Relaxed structures from a DFT study of these cases:
- bis(ethylbenzene)molybdenum adsorbed on a full inhibitor layer of butanethiol (bound by BuSH → C4H9* + S* + ½ H2; 2.7 per nm²) on bare W(110)
- the reaction Mo(PhEt)2 → C16H19Mo* + H* (by C-H scission; Mo(PhEt)2 = bis(ethylbenzene)molybdenum) at a full inhibitor layer of butanethiol (bound by BuSH → C4H9* + S* + ½ H2; 2.7 per nm²) on bare W(110)
- the reaction [S]* + Mo(PhEt)2 → [S]Mo(PhEt)* + PhEt (Mo(PhEt)2 = bis(ethylbenzene)molybdenum) at a full inhibitor layer of butanethiol (bound by BuSH → C4H9* + S* + ½ H2; 2.7 per nm²) on bare W(110)
- bis(ethylbenzene)molybdenum adsorbed on a full inhibitor layer of butanethiol (bound by BuSH → C4H9* + S* + ½ H2; 2.7 per nm²), less one molecule per cell, on bare W(110)
- the reaction Mo(PhEt)2 → C16H19Mo* + H* (by C-H scission; Mo(PhEt)2 = bis(ethylbenzene)molybdenum) at a full inhibitor layer of butanethiol (bound by BuSH → C4H9* + S* + ½ H2; 2.7 per nm²), less one molecule per cell, on bare W(110)

They can include metastable forms and reference structures, such as a clean host or a free molecule. Learned potentials proposed many of the starting structures, and made any amorphous part.

A slab (C24H46MoS4W84), relaxed in r2SCAN+rVV10 with the first 42 atoms held:
159
Lattice="12.9382 0 0 -5.9863 11.47 0 0 0 30" pbc="T T F"
W 3.862 0.273 6
W 11.586 0.819 6
W 6.373 1.365 6
W 1.159 1.912 6
W 8.883 2.458 6
W 3.669 3.004 6
W -1.545 3.55 6
W 6.179 4.096 6
W 0.965 4.643 6
W 8.69 5.189 6
W 3.476 5.735 6
W -1.738 6.281 6
W 5.986 6.827 6
W 0.772 7.374 6
W 8.497 7.92 6
W 3.283 8.466 6
W -1.931 9.012 6
W 5.793 9.558 6
W 0.579 10.104 6
W -4.635 10.651 6
W 3.09 11.197 6
W 0 0 8.235
W 7.724 0.546 8.235
W 2.51 1.092 8.235
W 10.235 1.639 8.235
W 5.021 2.185 8.235
W -0.193 2.731 8.235
W 7.531 3.277 8.235
W 2.317 3.823 8.235
W 10.042 4.37 8.235
W 4.828 4.916 8.235
W -0.386 5.462 8.235
W 7.338 6.008 8.235
W 2.124 6.554 8.235
W -3.09 7.101 8.235
W 4.635 7.647 8.235
W -0.579 8.193 8.235
W 7.145 8.739 8.235
W 1.931 9.285 8.235
W -3.283 9.832 8.235
W 4.441 10.378 8.235
W -0.772 10.924 8.235
W -1.541 3.538 10.416
W 0.577 10.112 10.443
W 3.87 0.266 10.467
W 11.587 0.819 10.476
W 6.369 1.363 10.465
W 1.161 1.906 10.477
W 8.885 2.452 10.479
W 3.673 2.987 10.493
W 6.187 4.107 10.49
W 0.977 4.633 10.457
W 8.699 5.195 10.473
W 3.475 5.75 10.494
W -1.746 6.282 10.488
W 5.967 6.836 10.473
W 0.768 7.369 10.478
W 8.48 7.919 10.481
W 3.273 8.47 10.465
W -1.943 9.005 10.486
W 5.787 9.556 10.475
W -4.629 10.661 10.493
W 3.091 11.2 10.472
W 7.79 0.511 12.646
W -0.198 2.737 12.621
W 7.546 3.233 12.634
W 10.046 4.316 12.613
W 4.777 4.872 12.649
W -0.436 5.443 12.626
W -0.596 8.258 12.647
W 7.144 8.739 12.643
W 1.909 9.246 12.608
W 4.46 10.398 12.642
W -0.775 10.926 12.613
W 2.575 1.099 12.684
W 10.277 1.622 12.699
W 5.086 2.202 12.714
W 2.343 3.872 12.652
W 7.337 6.057 12.71
W 2.081 6.558 12.698
W -3.117 7.115 12.708
W 4.634 7.7 12.734
W -3.344 9.799 12.735
W -5.95 11.438 12.676
C 9.481 0.341 14.388
C 4.393 0.896 14.378
S 1.393 2.46 14.409
S 8.494 4.656 14.403
S -1.406 6.797 14.407
C 2.634 7.915 14.441
C -5.022 9.939 14.447
H 1.468 5.956 14.474
S 5.616 6.199 14.482
H 8.384 0.205 14.65
H 10.598 2.275 14.614
H 5.577 2.782 14.64
H 2.145 8.923 14.648
H -2.738 10.047 14.588
H 3.326 0.769 14.672
H -5.647 10.848 14.709
H 3.952 10.823 14.703
H -1.127 11.371 14.662
H 3.645 8.057 14.884
H 7.316 9.09 14.859
C 10.05 1.469 15.236
C 4.988 1.991 15.247
C 1.862 6.831 15.161
C -3.71 10.056 15.221
H 0.907 7.229 15.514
H 9.229 2.054 15.663
H 4.186 2.58 15.702
H -3.668 11.05 15.675
H 11.888 0.539 15.807
H 6.758 0.917 15.758
H 3.372 5.465 15.829
H -3.484 8.016 15.839
H -1.254 9.181 16.13
C 11.063 1.069 16.296
C 5.973 1.472 16.285
C 2.574 6.09 16.272
C -3.412 9.011 16.285
H -0.898 2.996 16.356
H 1.166 4.465 16.406
H 7.099 3.303 16.495
Mo 5.059 6.748 16.734
H 5.448 0.747 16.917
C -2.033 9.22 16.897
H 10.589 0.358 16.983
H 2.994 6.862 16.967
H 7.985 7.021 16.977
H 6.678 9.197 17.018
C 11.588 2.283 17.05
C 6.569 2.585 17.126
C 1.64 5.192 17.07
H -4.169 9.084 17.068
H -1.973 10.19 17.398
C 6.326 8.319 17.546
H 10.779 2.796 17.576
H 0.852 5.777 17.552
C 7.076 7.11 17.554
H -1.814 8.446 17.635
H 5.783 3.132 17.654
H -0.592 2.001 17.783
H 2.185 4.643 17.838
H 7.27 2.195 17.869
H 7.055 5.004 18.075
C 6.522 5.941 18.142
C 5.07 8.377 18.229
H 4.497 9.298 18.222
C 5.255 5.999 18.799
C 4.546 7.231 18.888
H 2.561 8.002 19.055
H 4.825 5.1 19.229
H 2.733 6.326 19.557
C 3.22 7.305 19.588
C 3.366 7.758 21.042
H 3.826 8.746 21.095
H 2.396 7.806 21.539
H 4.002 7.066 21.598

A slab (C28H47MoS3W84), relaxed in r2SCAN+rVV10 with the first 42 atoms held:
163
Lattice="12.9382 0 0 -5.9863 11.47 0 0 0 30" pbc="T T F"
W 3.862 0.273 6
W 11.586 0.819 6
W 6.373 1.365 6
W 1.159 1.912 6
W 8.883 2.458 6
W 3.669 3.004 6
W -1.545 3.55 6
W 6.179 4.096 6
W 0.965 4.643 6
W 8.69 5.189 6
W 3.476 5.735 6
W -1.738 6.281 6
W 5.986 6.827 6
W 0.772 7.374 6
W 8.497 7.92 6
W 3.283 8.466 6
W -1.931 9.012 6
W 5.793 9.558 6
W 0.579 10.104 6
W -4.635 10.651 6
W 3.09 11.197 6
W 0 0 8.235
W 7.724 0.546 8.235
W 2.51 1.092 8.235
W 10.235 1.639 8.235
W 5.021 2.185 8.235
W -0.193 2.731 8.235
W 7.531 3.277 8.235
W 2.317 3.823 8.235
W 10.042 4.37 8.235
W 4.828 4.916 8.235
W -0.386 5.462 8.235
W 7.338 6.008 8.235
W 2.124 6.554 8.235
W -3.09 7.101 8.235
W 4.635 7.647 8.235
W -0.579 8.193 8.235
W 7.145 8.739 8.235
W 1.931 9.285 8.235
W -3.283 9.832 8.235
W 4.441 10.378 8.235
W -0.772 10.924 8.235
W 3.88 0.248 10.449
W -1.546 3.548 10.414
W 5.97 6.839 10.434
W 11.592 0.823 10.478
W 6.379 1.374 10.466
W 1.166 1.899 10.469
W 8.876 2.458 10.484
W 3.671 2.994 10.48
W 6.179 4.107 10.485
W 0.976 4.634 10.471
W 8.68 5.203 10.483
W 3.471 5.73 10.485
W -1.747 6.282 10.5
W 0.774 7.368 10.491
W 8.487 7.923 10.485
W 3.276 8.465 10.474
W -1.948 8.991 10.493
W 5.8 9.572 10.474
W 0.58 10.114 10.458
W -4.63 10.659 10.499
W 3.096 11.204 10.483
W 2.616 1.081 12.617
W 5.063 2.192 12.634
W -0.237 2.778 12.602
W 10.058 4.305 12.607
W 4.803 4.885 12.618
W 4.625 7.681 12.648
W 7.116 8.711 12.624
W 1.917 9.228 12.644
W 4.468 10.438 12.636
W -0.747 10.925 12.589
W 0.062 0.028 12.724
W 7.766 0.53 12.666
W 10.246 1.64 12.706
W 7.514 3.287 12.682
W 2.336 3.806 12.663
W -0.423 5.45 12.657
W 7.271 6.053 12.656
W 2.133 6.53 12.726
W -3.124 7.079 12.736
W -0.57 8.244 12.663
W -3.307 9.818 12.742
C 9.463 0.385 14.419
S 1.244 2.031 14.355
S 8.513 4.882 14.378
S -1.353 6.851 14.439
C 2.91 7.849 14.383
C -5.058 9.948 14.385
H 10.592 2.33 14.568
H 1.718 5.94 14.593
H 2.481 8.867 14.647
H 8.376 0.251 14.702
H 3.994 7.944 14.694
H 7.229 9.087 14.718
H -2.814 9.8 14.73
H 7.246 10.834 14.7
H 3.958 10.882 14.731
C 10.044 1.541 15.219
C 2.242 6.776 15.221
C -3.815 9.951 15.273
H 4.037 5.679 15.527
H 9.224 2.141 15.621
H 4.027 2.307 15.632
H -3.692 10.944 15.717
H 11.902 0.665 15.831
H 1.377 7.19 15.75
H 0.876 9.888 15.836
H -1.352 11.369 15.835
H -4.042 7.901 15.867
H 2.09 4.146 16.025
C 4.966 2.024 16.099
C 3.183 6.007 16.134
C 5.305 0.656 16.227
H -0.906 3.148 16.239
C 11.07 1.209 16.291
C -3.857 8.867 16.348
H 5.603 4.067 16.473
H -1.741 8.499 16.54
C 5.851 3.017 16.579
C 6.529 0.251 16.826
C 2.513 4.81 16.785
H 3.579 6.695 16.891
C 0.873 10.251 16.875
H 10.613 0.532 17.023
C 11.577 2.474 16.97
H -4.72 9.074 16.993
H 3.042 10.303 17.03
C 7.065 2.634 17.192
C -2.578 8.815 17.165
C 7.4 1.26 17.313
H 3.232 4.227 17.363
H 1.698 5.117 17.447
H 0.045 9.726 17.36
H 10.755 3.013 17.45
H 7.746 3.391 17.565
H 2.305 8.8 17.576
H -2.335 9.798 17.575
C 2.18 9.884 17.556
H -0.613 2.249 17.732
H 8.331 0.984 17.792
H 1.768 1.592 17.946
H -2.662 8.107 17.993
H -3.839 11.357 18.111
Mo 5.38 1.587 18.318
H 2.21 10.24 18.589
C 2.041 0.819 18.672
H -0.011 0.379 19.248
H 3.014 3.308 19.248
C 3.362 1.172 19.295
C 3.703 2.528 19.547
H -1.957 10.59 19.534
C 4.275 0.161 19.707
C 0.934 0.662 19.717
C 4.94 2.873 20.144
C 5.51 0.497 20.311
H 0.777 1.595 20.262
H 5.197 3.915 20.29
H -4.791 11.361 20.445
C 5.854 1.856 20.519
H 0.219 11.183 20.587
H 6.812 2.117 20.952

A slab (C28H47MoS3W84), relaxed in r2SCAN+rVV10 with the first 42 atoms held:
163
Lattice="12.9382 0 0 -5.9863 11.47 0 0 0 30" pbc="T T F"
W 3.862 0.273 6
W 11.586 0.819 6
W 6.373 1.365 6
W 1.159 1.912 6
W 8.883 2.458 6
W 3.669 3.004 6
W -1.545 3.55 6
W 6.179 4.096 6
W 0.965 4.643 6
W 8.69 5.189 6
W 3.476 5.735 6
W -1.738 6.281 6
W 5.986 6.827 6
W 0.772 7.374 6
W 8.497 7.92 6
W 3.283 8.466 6
W -1.931 9.012 6
W 5.793 9.558 6
W 0.579 10.104 6
W -4.635 10.651 6
W 3.09 11.197 6
W 0 0 8.235
W 7.724 0.546 8.235
W 2.51 1.092 8.235
W 10.235 1.639 8.235
W 5.021 2.185 8.235
W -0.193 2.731 8.235
W 7.531 3.277 8.235
W 2.317 3.823 8.235
W 10.042 4.37 8.235
W 4.828 4.916 8.235
W -0.386 5.462 8.235
W 7.338 6.008 8.235
W 2.124 6.554 8.235
W -3.09 7.101 8.235
W 4.635 7.647 8.235
W -0.579 8.193 8.235
W 7.145 8.739 8.235
W 1.931 9.285 8.235
W -3.283 9.832 8.235
W 4.441 10.378 8.235
W -0.772 10.924 8.235
W 3.878 0.247 10.449
W -1.545 3.546 10.416
W 5.971 6.84 10.434
W 11.592 0.823 10.48
W 6.378 1.375 10.464
W 1.166 1.899 10.471
W 8.876 2.458 10.484
W 3.671 2.994 10.48
W 6.179 4.108 10.485
W 0.976 4.632 10.471
W 8.681 5.203 10.483
W 3.471 5.731 10.487
W -1.747 6.281 10.5
W 0.774 7.367 10.489
W 8.487 7.924 10.486
W 3.276 8.465 10.472
W -1.948 8.99 10.491
W 5.8 9.572 10.475
W 0.578 10.115 10.455
W -4.631 10.659 10.498
W 3.095 11.204 10.482
W 2.611 1.08 12.618
W 5.062 2.194 12.633
W -0.238 2.774 12.607
W 10.059 4.302 12.609
W 4.803 4.887 12.619
W 4.625 7.683 12.648
W 7.118 8.713 12.628
W 1.914 9.228 12.636
W 4.468 10.44 12.636
W -0.748 10.924 12.587
W 0.06 0.024 12.725
W 7.764 0.531 12.662
W 10.244 1.639 12.71
W 7.514 3.287 12.681
W 2.337 3.807 12.666
W -0.419 5.447 12.656
W 7.271 6.054 12.656
W 2.135 6.529 12.726
W -3.123 7.077 12.734
W -0.569 8.242 12.66
W -3.305 9.817 12.742
C 9.441 0.379 14.413
S 1.26 2.057 14.361
S 8.512 4.882 14.377
S -1.349 6.844 14.434
C 2.899 7.87 14.368
C -5.037 9.941 14.396
H 10.564 2.316 14.606
H 1.778 5.928 14.62
H 2.452 8.884 14.63
H 8.349 0.244 14.684
H 3.984 7.988 14.677
H 7.252 9.081 14.734
H -2.782 9.8 14.706
H 7.278 10.831 14.715
H 3.929 10.872 14.727
C 10.012 1.522 15.239
C 2.257 6.8 15.229
C -3.779 9.937 15.265
H 4.125 2.253 15.465
H 9.188 2.112 15.648
H 4.106 5.806 15.577
H -1.253 11.312 15.647
H 1.378 7.199 15.745
H -3.649 10.924 15.719
H -3.965 7.875 15.839
H 11.847 0.601 15.852
C 5.011 1.958 16.022
C 5.349 0.589 16.141
H 2.295 4.162 16.148
C 3.232 6.111 16.169
H 0.263 9.625 16.233
C 11.021 1.153 16.315
H -0.912 3.07 16.307
C -3.787 8.84 16.327
H 1.925 10.134 16.42
H 5.591 3.99 16.52
H -1.674 8.438 16.511
C 5.832 2.939 16.625
C 6.497 0.172 16.862
C 2.634 4.908 16.873
H 3.587 6.851 16.897
C 0.931 10.194 16.885
H 10.541 0.471 17.027
C 11.548 2.395 17.022
H -4.647 9.024 16.983
C -2.497 8.797 17.131
C 6.971 2.542 17.363
C 7.293 1.167 17.489
H 10.733 2.944 17.502
H 3.377 4.43 17.511
H 1.775 5.19 17.49
H -2.222 9.788 17.5
H 1.562 1.011 17.674
H -0.657 2.14 17.788
H 7.593 3.289 17.842
H -2.585 8.122 17.986
H 8.167 0.872 18.06
H -3.947 10.851 18.127
H 1.365 8.526 18.196
Mo 5.171 1.479 18.262
C 0.997 9.553 18.267
C 1.85 0.38 18.522
H 0.008 9.532 18.726
H 2.542 2.98 18.803
H 1.664 10.104 18.932
C 3.108 0.924 19.135
H 6.748 11.395 19.072
C 3.286 2.327 19.241
C 0.706 0.314 19.536
C 4.088 0.074 19.716
H -2.025 10.469 19.657
H 0.484 1.303 19.942
C 4.42 2.877 19.885
H 4.547 3.952 19.935
C 5.225 0.613 20.365
C 5.399 2.018 20.445
H -5.02 11.132 20.373
H -0.015 11.42 20.787
H 6.276 2.432 20.926

A slab (C28H47MoS3W84), relaxed in r2SCAN+rVV10 with the first 42 atoms held:
163
Lattice="12.9382 0 0 -5.9863 11.47 0 0 0 30" pbc="T T F"
W 3.862 0.273 6
W 11.586 0.819 6
W 6.373 1.365 6
W 1.159 1.912 6
W 8.883 2.458 6
W 3.669 3.004 6
W -1.545 3.55 6
W 6.179 4.096 6
W 0.965 4.643 6
W 8.69 5.189 6
W 3.476 5.735 6
W -1.738 6.281 6
W 5.986 6.827 6
W 0.772 7.374 6
W 8.497 7.92 6
W 3.283 8.466 6
W -1.931 9.012 6
W 5.793 9.558 6
W 0.579 10.104 6
W -4.635 10.651 6
W 3.09 11.197 6
W 0 0 8.235
W 7.724 0.546 8.235
W 2.51 1.092 8.235
W 10.235 1.639 8.235
W 5.021 2.185 8.235
W -0.193 2.731 8.235
W 7.531 3.277 8.235
W 2.317 3.823 8.235
W 10.042 4.37 8.235
W 4.828 4.916 8.235
W -0.386 5.462 8.235
W 7.338 6.008 8.235
W 2.124 6.554 8.235
W -3.09 7.101 8.235
W 4.635 7.647 8.235
W -0.579 8.193 8.235
W 7.145 8.739 8.235
W 1.931 9.285 8.235
W -3.283 9.832 8.235
W 4.441 10.378 8.235
W -0.772 10.924 8.235
W -1.545 3.549 10.398
W 5.963 6.831 10.424
W 3.888 0.268 10.484
W 11.594 0.82 10.474
W 6.379 1.375 10.483
W 1.169 1.889 10.475
W 8.876 2.454 10.481
W 3.672 2.998 10.483
W 6.172 4.09 10.492
W 0.971 4.637 10.468
W 8.681 5.206 10.47
W 3.466 5.726 10.478
W -1.749 6.287 10.5
W 0.77 7.371 10.487
W 8.492 7.921 10.484
W 3.275 8.459 10.466
W -1.949 9 10.5
W 5.801 9.568 10.464
W 0.579 10.118 10.463
W -4.621 10.657 10.507
W 3.096 11.196 10.47
W -0.248 2.798 12.586
W 2.327 3.823 12.636
W 10.068 4.281 12.582
W 4.786 4.875 12.62
W 7.236 6.039 12.633
W 4.614 7.676 12.647
W 7.095 8.692 12.6
W 1.929 9.221 12.636
W 4.472 10.422 12.625
W -0.764 10.891 12.627
W 0.056 0.015 12.738
W 7.8 0.488 12.658
W 2.609 1.088 12.651
W 10.263 1.633 12.686
W 7.53 3.319 12.671
W -0.431 5.459 12.664
W 2.124 6.535 12.719
W -3.141 7.039 12.748
W -0.57 8.253 12.658
W 5.048 2.211 12.821
W -3.324 9.803 12.752
H 6.868 1.903 13.744
S 0.994 1.788 14.333
S 8.673 5.138 14.333
C -5.07 9.889 14.343
C 9.508 0.332 14.389
S -1.341 6.888 14.442
C 2.896 7.825 14.39
H 1.601 5.985 14.56
H 2.501 8.864 14.624
H 7.151 9.044 14.61
H 8.426 0.187 14.677
H 10.691 2.21 14.668
H 3.973 7.875 14.728
H 3.988 10.811 14.684
H 7.247 10.781 14.671
C 4.615 1.466 14.859
H -2.899 9.577 14.86
H 0.171 11.392 14.871
C 2.121 6.812 15.206
C 10.093 1.436 15.261
C -3.91 9.779 15.339
H 3.158 2.971 15.429
C 5.338 0.373 15.45
H 1.239 7.295 15.637
H 9.273 2.027 15.664
C 3.668 2.073 15.749
H 8.546 7.732 15.748
H 3.697 5.464 15.752
H -3.768 10.736 15.848
H 11.84 0.387 15.921
H 1.531 10.086 15.872
H 8.167 3.486 16.11
H 1.472 4.353 16.216
C 2.878 6.002 16.245
H 6.237 5.001 16.272
C -4.205 8.644 16.326
C 11.03 0.972 16.367
H -0.791 2.819 16.5
C -0.888 11.31 16.747
H 7.788 8.897 16.822
H -0.566 9.218 16.795
C 7.48 3.359 16.933
C 1.935 5.029 16.943
H -2.23 7.988 16.898
H 10.476 0.288 17.024
C 3.367 1.554 17.031
Mo 5.554 2.086 16.991
C 6.381 4.237 17.029
H 3.331 6.691 16.969
C 1.363 10.115 16.951
C 11.598 2.142 17.158
C -0.128 10.112 17.254
H 1.847 11.013 17.338
H 1.127 5.564 17.448
C -3.135 8.375 17.367
H 1.847 9.235 17.382
C 4.088 0.445 17.536
H 2.615 2.036 17.647
H 10.802 2.719 17.636
H 2.455 4.417 17.681
H 8.52 1.648 17.782
H -0.655 1.8 17.936
C 7.662 2.306 17.861
H -2.878 9.278 17.924
C 5.444 4.067 18.077
H -3.482 7.624 18.079
H 4.593 4.729 18.166
H -0.297 10.023 18.332
H 3.889 0.077 18.537
C 6.747 2.141 18.936
C 5.652 3.037 19.034
H 7.44 0.212 19.518
H 4.922 2.89 19.824
C 6.97 1.084 19.98
H 6.005 0.754 20.375
H 8.825 1.915 20.745
C 7.849 1.602 21.12
H 7.387 2.465 21.605
H 8.006 0.83 21.876

A slab (C28H47MoS3W84), relaxed in r2SCAN+rVV10 with the first 42 atoms held:
163
Lattice="12.9382 0 0 -5.9863 11.47 0 0 0 30" pbc="T T F"
W 3.862 0.273 6
W 11.586 0.819 6
W 6.373 1.365 6
W 1.159 1.912 6
W 8.883 2.458 6
W 3.669 3.004 6
W -1.545 3.55 6
W 6.179 4.096 6
W 0.965 4.643 6
W 8.69 5.189 6
W 3.476 5.735 6
W -1.738 6.281 6
W 5.986 6.827 6
W 0.772 7.374 6
W 8.497 7.92 6
W 3.283 8.466 6
W -1.931 9.012 6
W 5.793 9.558 6
W 0.579 10.104 6
W -4.635 10.651 6
W 3.09 11.197 6
W 0 0 8.235
W 7.724 0.546 8.235
W 2.51 1.092 8.235
W 10.235 1.639 8.235
W 5.021 2.185 8.235
W -0.193 2.731 8.235
W 7.531 3.277 8.235
W 2.317 3.823 8.235
W 10.042 4.37 8.235
W 4.828 4.916 8.235
W -0.386 5.462 8.235
W 7.338 6.008 8.235
W 2.124 6.554 8.235
W -3.09 7.101 8.235
W 4.635 7.647 8.235
W -0.579 8.193 8.235
W 7.145 8.739 8.235
W 1.931 9.285 8.235
W -3.283 9.832 8.235
W 4.441 10.378 8.235
W -0.772 10.924 8.235
W -1.546 3.55 10.4
W 5.964 6.831 10.425
W 3.888 0.268 10.482
W 11.593 0.82 10.475
W 6.379 1.375 10.484
W 1.169 1.89 10.473
W 8.876 2.454 10.482
W 3.672 2.999 10.482
W 6.172 4.09 10.493
W 0.971 4.637 10.468
W 8.681 5.206 10.472
W 3.466 5.727 10.478
W -1.75 6.288 10.502
W 0.771 7.371 10.487
W 8.492 7.922 10.485
W 3.276 8.46 10.467
W -1.948 8.999 10.497
W 5.802 9.567 10.465
W 0.58 10.118 10.463
W -4.624 10.658 10.5
W 3.096 11.197 10.471
W 2.604 1.095 12.639
W -0.251 2.8 12.585
W 2.327 3.824 12.635
W 10.067 4.283 12.587
W 4.788 4.873 12.62
W 7.241 6.038 12.637
W 4.618 7.677 12.648
W 7.103 8.689 12.604
W 1.929 9.218 12.637
W 4.472 10.421 12.628
W -0.758 10.89 12.621
W 0.053 0.01 12.736
W 7.8 0.488 12.662
W 10.261 1.632 12.689
W 7.53 3.316 12.675
W -0.432 5.46 12.666
W 2.126 6.533 12.719
W -0.569 8.249 12.659
W -3.325 9.805 12.748
W 5.047 2.208 12.819
W -3.138 7.043 12.754
H 6.862 1.903 13.75
S 0.989 1.782 14.327
S 8.664 5.125 14.343
C -5.046 9.899 14.344
C 9.505 0.325 14.394
S -1.34 6.892 14.449
C 2.903 7.821 14.39
H 1.616 5.974 14.558
H 2.51 8.86 14.626
H 8.425 0.179 14.691
H 10.716 2.183 14.676
H 3.981 7.869 14.725
H 7.254 9.017 14.661
H -2.802 9.84 14.712
H 3.986 10.8 14.68
H 7.227 10.768 14.656
C 4.588 1.456 14.85
H 0.109 11.346 14.865
C 2.131 6.805 15.204
C -3.819 9.938 15.247
C 10.106 1.418 15.267
C 5.273 0.335 15.436
H 3.165 2.992 15.42
H 1.246 7.283 15.634
H 9.296 2.022 15.673
C 3.647 2.077 15.737
H 3.708 5.459 15.75
H -3.739 10.931 15.697
H -3.982 7.879 15.844
H 1.363 9.924 15.834
H 11.843 0.348 15.924
H 8.116 3.407 16.1
H 1.479 4.353 16.226
C 2.891 5.998 16.244
H 6.206 4.936 16.328
C -3.844 8.854 16.324
C 11.034 0.935 16.373
H -0.774 2.772 16.536
C -0.998 11.255 16.719
H -2.872 8.819 16.822
H -0.76 9.143 16.762
C 7.443 3.269 16.933
C 1.95 5.027 16.948
H 7.006 9.108 16.886
C 1.201 9.974 16.913
H 10.472 0.247 17.019
C 3.31 1.549 17.008
Mo 5.51 2.014 17.002
H 3.346 6.689 16.964
C 6.353 4.154 17.065
C 11.607 2.09 17.182
C -0.289 10.024 17.221
C 7.996 9.108 17.35
H 1.71 10.865 17.285
H 1.662 9.089 17.358
C 3.984 0.405 17.501
H 1.147 5.565 17.46
H 2.562 2.042 17.618
H 8.491 1.544 17.746
H 10.812 2.665 17.665
H 2.474 4.415 17.683
C 7.635 2.201 17.844
H -4.805 10.076 17.839
H -0.652 1.731 17.959
C 5.434 3.973 18.126
H 7.997 8.334 18.119
H 4.596 4.646 18.246
H -0.456 9.943 18.3
H 3.753 0.02 18.489
C 6.734 2.021 18.929
C 5.645 2.921 19.059
H 7.428 0.08 19.475
H 4.928 2.767 19.859
C 6.97 0.949 19.954
H 6.009 0.618 20.36
H 8.839 1.764 20.698
C 7.869 1.449 21.087
H 7.419 2.307 21.588
H 8.037 0.668 21.831

A slab (C12H27S3W84), relaxed in r2SCAN+rVV10 with the first 42 atoms held:
126
Lattice="12.9382 0 0 -5.9863 11.47 0 0 0 25" pbc="T T F"
W 3.862 0.273 6
W 11.586 0.819 6
W 6.373 1.365 6
W 1.159 1.912 6
W 8.883 2.458 6
W 3.669 3.004 6
W -1.545 3.55 6
W 6.179 4.096 6
W 0.965 4.643 6
W 8.69 5.189 6
W 3.476 5.735 6
W -1.738 6.281 6
W 5.986 6.827 6
W 0.772 7.374 6
W 8.497 7.92 6
W 3.283 8.466 6
W -1.931 9.012 6
W 5.793 9.558 6
W 0.579 10.104 6
W -4.635 10.651 6
W 3.09 11.197 6
W 0 0 8.235
W 7.724 0.546 8.235
W 2.51 1.092 8.235
W 10.235 1.639 8.235
W 5.021 2.185 8.235
W -0.193 2.731 8.235
W 7.531 3.277 8.235
W 2.317 3.823 8.235
W 10.042 4.37 8.235
W 4.828 4.916 8.235
W -0.386 5.462 8.235
W 7.338 6.008 8.235
W 2.124 6.554 8.235
W -3.09 7.101 8.235
W 4.635 7.647 8.235
W -0.579 8.193 8.235
W 7.145 8.739 8.235
W 1.931 9.285 8.235
W -3.283 9.832 8.235
W 4.441 10.378 8.235
W -0.772 10.924 8.235
W 3.879 0.247 10.449
W -1.546 3.548 10.414
W 5.969 6.838 10.434
W 11.592 0.823 10.481
W 6.38 1.374 10.464
W 1.165 1.899 10.47
W 8.876 2.457 10.486
W 3.67 2.995 10.478
W 6.179 4.107 10.485
W 0.974 4.634 10.471
W 8.68 5.204 10.482
W 3.47 5.731 10.485
W -1.748 6.282 10.502
W 0.774 7.368 10.49
W 8.489 7.924 10.486
W 3.276 8.464 10.475
W -1.947 8.991 10.49
W 5.802 9.572 10.474
W 0.581 10.114 10.458
W -4.63 10.661 10.5
W 3.098 11.202 10.483
W 2.628 1.086 12.62
W 5.067 2.188 12.625
W -0.245 2.784 12.6
W 10.059 4.3 12.605
W 4.803 4.879 12.619
W 7.12 8.708 12.625
W 1.918 9.222 12.644
W 4.471 10.437 12.638
W -0.743 10.928 12.588
W 0.068 0.033 12.734
W 7.764 0.53 12.669
W 10.242 1.636 12.71
W 7.515 3.294 12.686
W 2.333 3.805 12.658
W -0.427 5.455 12.662
W 7.266 6.053 12.653
W 2.133 6.526 12.726
W -3.125 7.075 12.741
W 4.626 7.679 12.65
W -0.57 8.246 12.66
W -3.306 9.813 12.745
S 1.203 1.979 14.341
C 9.445 0.364 14.408
S 8.538 4.922 14.369
S -1.349 6.87 14.442
C 2.903 7.836 14.389
C -5.014 9.945 14.377
H 10.585 2.285 14.632
H 1.749 5.901 14.583
H 8.358 0.214 14.691
H 3.988 7.936 14.698
H 2.461 8.846 14.662
H 7.294 9.072 14.716
H -2.752 9.885 14.677
H 7.277 10.824 14.69
H 3.936 10.853 14.711
C 2.242 6.752 15.219
C -3.754 9.977 15.243
C 10.027 1.491 15.254
H 4.048 5.67 15.587
H 9.21 2.082 15.677
H 1.362 7.151 15.731
H -3.653 10.97 15.69
H 11.829 0.497 15.836
H -3.903 7.918 15.834
H 2.164 4.093 16.074
C 3.175 6.004 16.161
C 11.031 1.073 16.317
H -0.83 2.95 16.347
C -3.725 8.887 16.313
H -2.72 8.839 16.742
C 2.497 4.816 16.825
H 3.54 6.712 16.914
H 10.53 0.397 17.02
C 11.614 2.273 17.049
H 7.168 9.16 17.005
H 1.621 5.128 17.399
C -4.753 9.143 17.407
H 3.18 4.299 17.5
H 10.832 2.838 17.562
H -0.586 1.965 17.791
H -4.574 10.102 17.9
H 8.223 8.361 18.166
